Relaxed crystal structures

KTaBr3Cl3 (R3m), relaxed in HSEsol:
{"group": "R3m", "cell": {"a": 7.28, "c": 17.535}, "sites": [["K", "3a", 0, 0, 0], ["Ta", "3a", 0, 0, 0.2526], ["Br", "9b", 0.1719, 0.8281, 0.8357], ["Cl", "9b", 0.1521, 0.8479, 0.3282]]}

K2PdBr2Cl4 (I4/mmm), relaxed in HSEsol:
{"group": "I4/mmm", "cell": {"a": 6.998, "c": 9.838}, "sites": [["K", "4d", 0, 0.5, 0.25], ["Pd", "2a", 0, 0, 0], ["Cl", "8h", 0.2318, 0.2318, 0], ["Br", "4e", 0, 0, 0.2479]]}

KBa3GeCl3 (Pm-3m), relaxed in HSEsol:
{"group": "Pm-3m", "cell": {"a": 6.464}, "sites": [["Ge", "1a", 0, 0, 0], ["Ba", "3d", 0.5, 0, 0], ["Cl", "3c", 0, 0.5, 0.5], ["K", "1b", 0.5, 0.5, 0.5]]}

KSr3GeCl3 (Pm-3m), relaxed in HSEsol:
{"group": "Pm-3m", "cell": {"a": 6.199}, "sites": [["Ge", "1a", 0, 0, 0], ["Sr", "3d", 0.5, 0, 0], ["Cl", "3c", 0, 0.5, 0.5], ["K", "1b", 0.5, 0.5, 0.5]]}

KSr3SiCl3 (Pm-3m), relaxed in HSEsol:
{"group": "Pm-3m", "cell": {"a": 6.189}, "sites": [["Si", "1a", 0, 0, 0], ["Sr", "3d", 0.5, 0, 0], ["Cl", "3c", 0, 0.5, 0.5], ["K", "1b", 0.5, 0.5, 0.5]]}

KSr3SnCl3 (Pm-3m), relaxed in HSEsol:
{"group": "Pm-3m", "cell": {"a": 6.362}, "sites": [["Sn", "1a", 0, 0, 0], ["Sr", "3d", 0.5, 0, 0], ["Cl", "3c", 0, 0.5, 0.5], ["K", "1b", 0.5, 0.5, 0.5]]}

KCa3SiCl3 (Pm-3m), relaxed in HSEsol:
{"group": "Pm-3m", "cell": {"a": 5.921}, "sites": [["Si", "1a", 0, 0, 0], ["Ca", "3d", 0.5, 0, 0], ["Cl", "3c", 0, 0.5, 0.5], ["K", "1b", 0.5, 0.5, 0.5]]}

KAuCl3 (I4/mmm), relaxed in HSEsol:
{"group": "I4/mmm", "cell": {"a": 7.28, "c": 10.699}, "sites": [["K", "4d", 0, 0.5, 0.25], ["Au", "2a", 0, 0, 0], ["Au", "2b", 0, 0, 0.5], ["Cl", "8h", 0.2233, 0.2233, 0], ["Cl", "4e", 0, 0, 0.2862]]}

KSr3GeCl3 (I4132), relaxed in HSEsol:
{"group": "I4_132", "cell": {"a": 12.548}, "sites": [["Ge", "8a", 0.125, 0.125, 0.125], ["K", "8b", 0.875, 0.875, 0.875], ["Sr", "24g", 0.125, 0.1137, 0.3637], ["Cl", "24h", 0.125, 0.3783, 0.8717]]}

KSr3GeCl3 (I4mm), relaxed in HSEsol:
{"group": "I4mm", "cell": {"a": 6.139, "c": 12.904}, "sites": [["Ge", "2a", 0, 0, 0], ["Sr", "4b", 0, 0.5, 0.9848], ["Sr", "2a", 0, 0, 0.2261], ["K", "2a", 0, 0, 0.7401], ["Cl", "2a", 0, 0, 0.4624], ["Cl", "4b", 0, 0.5, 0.2478]]}
